Relaxed structures: Fm-3m Ir(111) on Pm-3n Nb3Ge(111)

7 cells of Ir(111) on 1 of Nb3Ge(111), with [12-3] along [10-1]; the film is strained by +1.2% and +1.2% in the plane and −0.5% along its normal. The learned potential PET-MAD placed the film on the substrate, for up to three pairs of terminations. DFT then relaxed up to 6 Å on each side of the interface, with the rest of the substrate held and the rest of the film rigid, and the same atoms of each slab alone.

The strained slab of Fm-3m Ir(111) alone (Ir42), relaxed in r2SCAN+rVV10:
42
Lattice="7.26 0 0 -3.63 6.2873 0 0 0 24" pbc="T T F"
Ir 0.003 0.005 6.563
Ir 4.67 0.903 6.563
Ir 2.077 1.802 6.563
Ir -0.516 2.7 6.563
Ir 4.151 3.598 6.563
Ir 1.558 4.496 6.563
Ir -1.035 5.394 6.563
Ir 1.556 0.307 8.71
Ir 6.223 1.205 8.71
Ir 3.63 2.103 8.71
Ir 1.037 3.001 8.71
Ir -1.556 3.899 8.71
Ir 3.112 4.798 8.71
Ir 0.519 5.696 8.71
Ir 3.11 0.602 10.9
Ir 0.517 1.5 10.9
Ir 5.184 2.399 10.9
Ir 2.591 3.297 10.9
Ir -0.002 4.195 10.9
Ir -2.594 5.093 10.9
Ir 2.073 5.991 10.9
Ir 0 0.009 13.114
Ir 4.668 0.907 13.114
Ir 2.075 1.806 13.114
Ir -0.518 2.704 13.114
Ir 4.149 3.602 13.114
Ir 1.556 4.5 13.114
Ir -1.037 5.398 13.114
Ir 1.558 0.309 15.304
Ir 6.225 1.208 15.304
Ir 3.632 2.106 15.304
Ir 1.039 3.004 15.304
Ir -1.553 3.902 15.304
Ir 3.114 4.8 15.304
Ir 0.521 5.699 15.304
Ir 3.112 0.61 17.448
Ir 0.52 1.508 17.448
Ir 5.187 2.406 17.448
Ir 2.594 3.305 17.448
Ir 0.001 4.203 17.448
Ir -2.592 5.101 17.448
Ir 2.075 5.999 17.448

The interface (Ge8Ir42Nb24), relaxed in r2SCAN+rVV10:
74
Lattice="7.26 0 0 -3.63 6.2873 0 0 0 38.4" pbc="T T F"
Nb 1.678 0.215 7.52
Nb 6.245 1.351 7.522
Nb 2.976 4.738 7.518
Ge 3.633 2.1 8.243
Nb 0.832 2.572 8.801
Nb -1.826 4.286 8.804
Nb 0.999 5.732 8.797
Ge 0.003 0.002 9.742
Nb 2.741 0.491 10.31
Nb 5.47 2.128 10.309
Nb 2.684 3.675 10.312
Ge 0 4.192 11.105
Nb 0.913 1.599 11.818
Nb -2.704 4.7 11.816
Nb 1.793 6.281 11.816
Ge 3.63 2.096 12.545
Nb -0.929 2.589 13.309
Nb 1.851 4.185 13.31
Nb -0.92 5.797 13.307
Ge -3.629 6.286 14.019
Nb 4.58 0.478 14.772
Nb 1.753 2.079 14.772
Nb 4.553 3.728 14.774
Ge -0.001 4.191 15.467
Nb -0.86 1.647 16.247
Nb 2.631 4.717 16.247
Nb -1.775 6.203 16.247
Ge 3.63 2.095 16.747
Nb 1.125 2.808 17.81
Nb -1.76 3.905 17.811
Nb 0.634 5.858 17.81
Ge 3.629 6.286 18.09
Ir -0.569 1.587 19.872
Ir -0.004 4.192 19.887
Ir 2.53 5.008 19.875
Ir -1.979 5.978 19.876
Ir 4.143 0.667 20.059
Ir 2.131 2.36 20.059
Ir 4.599 3.256 20.059
Ir 7.254 0 22.115
Ir 2.566 0.864 22.223
Ir 5.22 1.797 22.223
Ir 0.513 2.693 22.18
Ir 3.086 3.628 22.224
Ir -1.564 4.492 22.181
Ir 1.033 5.394 22.179
Ir 5.703 0.301 24.373
Ir 1.024 1.193 24.372
Ir 3.621 2.097 24.385
Ir -1.04 3.004 24.378
Ir 1.537 3.895 24.379
Ir 4.136 4.8 24.372
Ir -0.523 5.683 24.377
Ir 4.139 0.599 26.586
Ir -0.528 1.497 26.586
Ir 2.065 2.395 26.586
Ir 4.658 3.293 26.586
Ir -0.009 4.192 26.586
Ir 2.584 5.09 26.586
Ir -2.084 5.988 26.586
Ir 7.253 0.001 28.776
Ir 2.585 0.899 28.776
Ir 5.178 1.798 28.776
Ir 0.511 2.696 28.776
Ir 3.104 3.594 28.776
Ir -1.563 4.492 28.776
Ir 1.03 5.39 28.776
Ir 5.697 0.299 30.92
Ir 1.03 1.197 30.92
Ir 3.623 2.095 30.92
Ir -1.044 2.994 30.92
Ir 1.549 3.892 30.92
Ir 4.141 4.79 30.92
Ir -0.526 5.688 30.92
